Relaxed crystal structures

Mg2GeTe4 (Pnma), relaxed in r2SCAN+rVV10:
{"group": "Pnma", "cell": {"a": 14.565, "b": 8.473, "c": 6.864}, "sites": [["Mg", "4a", 0, 0, 0], ["Mg", "4c", 0.2321, 0.25, 0.498], ["Ge", "4c", 0.413, 0.25, 0.9085], ["Te", "4c", 0.0747, 0.25, 0.7521], ["Te", "4c", 0.4077, 0.25, 0.282], ["Te", "8d", 0.1694, 0.512, 0.2431]]}

MgHfTe3 (R-3), relaxed in r2SCAN+rVV10:
{"group": "R-3", "cell": {"a": 7.213, "c": 19.783}, "sites": [["Mg", "6c", 0, 0, 0.3445], ["Hf", "6c", 0, 0, 0.1658], ["Te", "18f", 0.3295, 0.0124, 0.25]]}

Mg4Cd10SnTe16 (I-42m), relaxed in r2SCAN+rVV10:
{"group": "I-42m", "cell": {"a": 12.895, "c": 12.892}, "sites": [["Sn", "2a", 0, 0, 0], ["Cd", "4c", 0, 0.5, 0], ["Mg", "8i", 0.2552, 0.2552, 1.0021], ["Cd", "16j", 0.2476, 0.9851, 0.2618], ["Te", "8i", 0.1244, 0.1244, 0.1269], ["Te", "8i", 0.1139, 0.1139, 0.6055], ["Te", "16j", 0.6267, 0.1274, 0.1251]]}

Mg4Cd10SiTe16 (I-42m), relaxed in r2SCAN+rVV10:
{"group": "I-42m", "cell": {"a": 12.847, "c": 12.79}, "sites": [["Si", "2a", 0, 0, 0], ["Cd", "4c", 0, 0.5, 0], ["Mg", "8i", 0.2515, 0.2515, 0.0026], ["Cd", "16j", 0.2447, 0.9846, 0.2599], ["Te", "8i", 0.1138, 0.1138, 0.1175], ["Te", "8i", 0.1154, 0.1154, 0.603], ["Te", "16j", 0.6262, 0.1287, 0.1263]]}

Mg4Cd10SnTe16 (Cm), relaxed in r2SCAN+rVV10:
{"group": "Cm", "cell": {"a": 12.862, "b": 18.219, "c": 11.142, "beta": 125.13}, "sites": [["Sn", "2a", 0.0072, 0, 0.0028], ["Mg", "2a", 0.4985, 0, 0.9856], ["Mg", "4b", 0.005, 0.251, 0.001], ["Mg", "2a", 0.7447, 0, 0.4955], ["Cd", "4b", 0.3709, 0.1215, 0.247], ["Cd", "4b", 0.8888, 0.1242, 0.2757], ["Cd", "4b", 0.2396, 0.2431, 0.4993], ["Cd", "4b", 0.6125, 0.1168, 0.7444], ["Cd", "4b", 0.1306, 0.1323, 0.7388], ["Te", "2a", 0.2425, 0, 0.2689], ["Te", "2a", 0.744, 0, 0.2462], ["Te", "4b", 0.2504, 0.2499, 0.2505], ["Te", "4b", 0.6245, 0.1244, 0.4997], ["Te", "4b", 0.1409, 0.1082, 0.5013], ["Te", "2a", 0.4663, 0, 0.7194], ["Te", "2a", 0.0026, 0, 0.7486], ["Te", "4b", 0.4988, 0.2491, 0.7496], ["Te", "4b", 0.8754, 0.1234, 0.001], ["Te", "4b", 0.3787, 0.1252, 0.0003]]}

Mg14SnTe16 (Cm), relaxed in r2SCAN+rVV10:
{"group": "Cm", "cell": {"a": 12.794, "b": 18.113, "c": 11.07, "beta": 125.16}, "sites": [["Sn", "2a", 0.0095, 0, 0.0053], ["Mg", "2a", 0.4975, 0, 0.984], ["Mg", "4b", 0.0059, 0.2533, 0.0011], ["Mg", "2a", 0.7411, 0, 0.4909], ["Mg", "4b", 0.3717, 0.1234, 0.2492], ["Mg", "4b", 0.8882, 0.1239, 0.2719], ["Mg", "4b", 0.243, 0.2436, 0.5003], ["Mg", "4b", 0.6137, 0.118, 0.7423], ["Mg", "4b", 0.1298, 0.1312, 0.7405], ["Te", "2a", 0.2463, 0, 0.2706], ["Te", "2a", 0.7472, 0, 0.2448], ["Te", "4b", 0.2525, 0.2507, 0.2524], ["Te", "4b", 0.6241, 0.1258, 0.4987], ["Te", "4b", 0.1364, 0.1135, 0.5019], ["Te", "2a", 0.4761, 0, 0.7235], ["Te", "2a", 0.0018, 0, 0.7466], ["Te", "4b", 0.5001, 0.2487, 0.7485], ["Te", "4b", 0.8751, 0.1242, 0.0001], ["Te", "4b", 0.3747, 0.1247, 0.0009]]}

Mg14SnTe16 (Imm2), relaxed in r2SCAN+rVV10:
{"group": "Imm2", "cell": {"a": 9.108, "b": 18.112, "c": 12.711}, "sites": [["Sn", "2a", 0, 0, 0.0088], ["Mg", "2a", 0, 0, 0.5018], ["Mg", "2b", 0, 0.5, -0.0023], ["Mg", "4d", 0, 0.254, 0.0039], ["Mg", "4d", 0, 0.253, 0.4926], ["Mg", "8e", 0.2446, 0.1247, 0.2447], ["Mg", "8e", 0.2714, 0.1233, 0.7554], ["Te", "4c", 0.2651, 0, 0.1124], ["Te", "4c", 0.2515, 0, 0.625], ["Te", "8e", 0.2529, 0.253, 0.1251], ["Te", "4d", 0, 0.124, 0.8747], ["Te", "4d", 0, 0.3756, 0.8673], ["Te", "4d", 0, 0.385, 0.3908], ["Te", "4d", 0, 0.1239, 0.3733]]}

Mg12Cd2SnTe16 (Imm2), relaxed in r2SCAN+rVV10:
{"group": "Imm2", "cell": {"a": 9.117, "b": 18.138, "c": 12.725}, "sites": [["Sn", "2a", 0, 0, 0.0092], ["Mg", "2a", 0, 0, 0.5026], ["Mg", "2b", 0, 0.5, -0.0025], ["Mg", "4d", 0, 0.2541, 0.0043], ["Cd", "4d", 0, 0.2541, 0.4892], ["Mg", "8e", 0.2456, 0.1246, 0.2447], ["Mg", "8e", 0.2702, 0.123, 0.7551], ["Te", "4c", 0.2652, 0, 0.1124], ["Te", "4c", 0.2515, 0, 0.6247], ["Te", "8e", 0.2511, 0.253, 0.1266], ["Te", "4d", 0, 0.124, 0.8753], ["Te", "4d", 0, 0.3755, 0.8677], ["Te", "4d", 0, 0.3889, 0.3897], ["Te", "4d", 0, 0.1221, 0.3716]]}

Mg10Cd4SnTe16 (Imm2), relaxed in r2SCAN+rVV10:
{"group": "Imm2", "cell": {"a": 9.159, "b": 18.132, "c": 12.714}, "sites": [["Sn", "2a", 0, 0, 0.0081], ["Mg", "2a", 0, 0, 0.5023], ["Mg", "2b", 0, 0.5, -0.0046], ["Mg", "4d", 0, 0.2528, 0.0018], ["Mg", "4d", 0, 0.2516, 0.4942], ["Mg", "8e", 0.2446, 0.1244, 0.2454], ["Cd", "8e", 0.2767, 0.124, 0.7562], ["Te", "4c", 0.2632, 0, 0.1133], ["Te", "4c", 0.253, 0, 0.6221], ["Te", "8e", 0.2511, 0.2513, 0.1235], ["Te", "4d", 0, 0.1232, 0.8741], ["Te", "4d", 0, 0.375, 0.8665], ["Te", "4d", 0, 0.3871, 0.3993], ["Te", "4d", 0, 0.1239, 0.3733]]}

Mg10Cd4SnTe16 (Pma2), relaxed in r2SCAN+rVV10:
{"group": "Pma2", "cell": {"a": 9.135, "b": 18.147, "c": 12.728}, "sites": [["Sn", "2c", 0.25, 0.1244, 0.0035], ["Mg", "2c", 0.25, 0.3769, 0.0049], ["Mg", "2c", 0.25, 0.6304, 0.9925], ["Mg", "2c", 0.25, 0.1228, 0.5008], ["Mg", "2c", 0.25, 0.3735, 0.5001], ["Mg", "2c", 0.25, 0.627, 0.497], ["Mg", "2c", 0.25, 0.8767, 0.5003], ["Cd", "2a", 0, 0, 0.2394], ["Mg", "2b", 0, 0.5, 0.2497], ["Mg", "4d", 0.0037, 0.2483, 0.2471], ["Cd", "2a", 0, 0, 0.7633], ["Mg", "2b", 0, 0.5, 0.7495], ["Cd", "4d", 0.9773, 0.249, 0.7538], ["Te", "4d", 0.9859, 0.1273, 0.1102], ["Te", "4d", -0.003, 0.3748, 0.1239], ["Te", "4d", 0.9996, 0.1224, 0.6253], ["Te", "4d", -0.0009, 0.3747, 0.6237], ["Te", "2c", 0.25, 0.9917, 0.8963], ["Te", "2c", 0.25, 0.2501, 0.8735], ["Te", "2c", 0.25, 0.4999, 0.8742], ["Te", "2c", 0.25, 0.7654, 0.894], ["Te", "2c", 0.25, -0.0006, 0.3701], ["Te", "2c", 0.25, 0.2481, 0.3748], ["Te", "2c", 0.25, 0.4996, 0.375], ["Te", "2c", 0.25, 0.7531, 0.3703]]}
